Relaxed surfaces of GdNaCr4S8 (Pmn21)

Miller indices refer to the conventional cell with roughly a = 3.6 Å, b = 11.0 Å, c = 12.8 Å. A slab's termination, or an adsorbate's site, needn't be the most stable one. Unless it was free, the lattice is the bulk crystal's, which may come from another functional.

A (010) slab (8 Cr, 2 Gd, 2 Na and 16 S atoms, net moment 10 μB), relaxed in r2SCAN:
28
Lattice="3.5762 0 0 0 12.7887 0 0 0 26.0772" pbc="T T F"
Na 0 2.327 7.962
S 1.788 4.461 8.178
S 1.788 0.268 8.952
S 0 7.274 9.303
Cr 0 4.948 9.642
Cr 0 11.552 9.551
S 1.788 10.066 10.013
S 0 2.709 10.771
Cr 1.788 7.782 10.767
Cr 1.788 1.239 11.252
S 1.788 5.446 11.333
S 0 12.41 11.665
S 0 8.452 12.494
Gd 1.788 10.59 12.925
Gd 0 4.195 13.152
S 1.788 2.058 13.584
S 1.788 6.015 14.412
S 0 11.84 14.744
Cr 0 7.633 14.825
Cr 0 1.388 15.31
S 1.788 9.103 15.306
S 0 3.672 16.065
Cr 1.788 11.342 16.435
Cr 1.788 5.158 16.526
S 1.788 0.88 16.774
S 0 6.662 17.125
S 0 10.855 17.899
Na 1.788 8.721 18.115
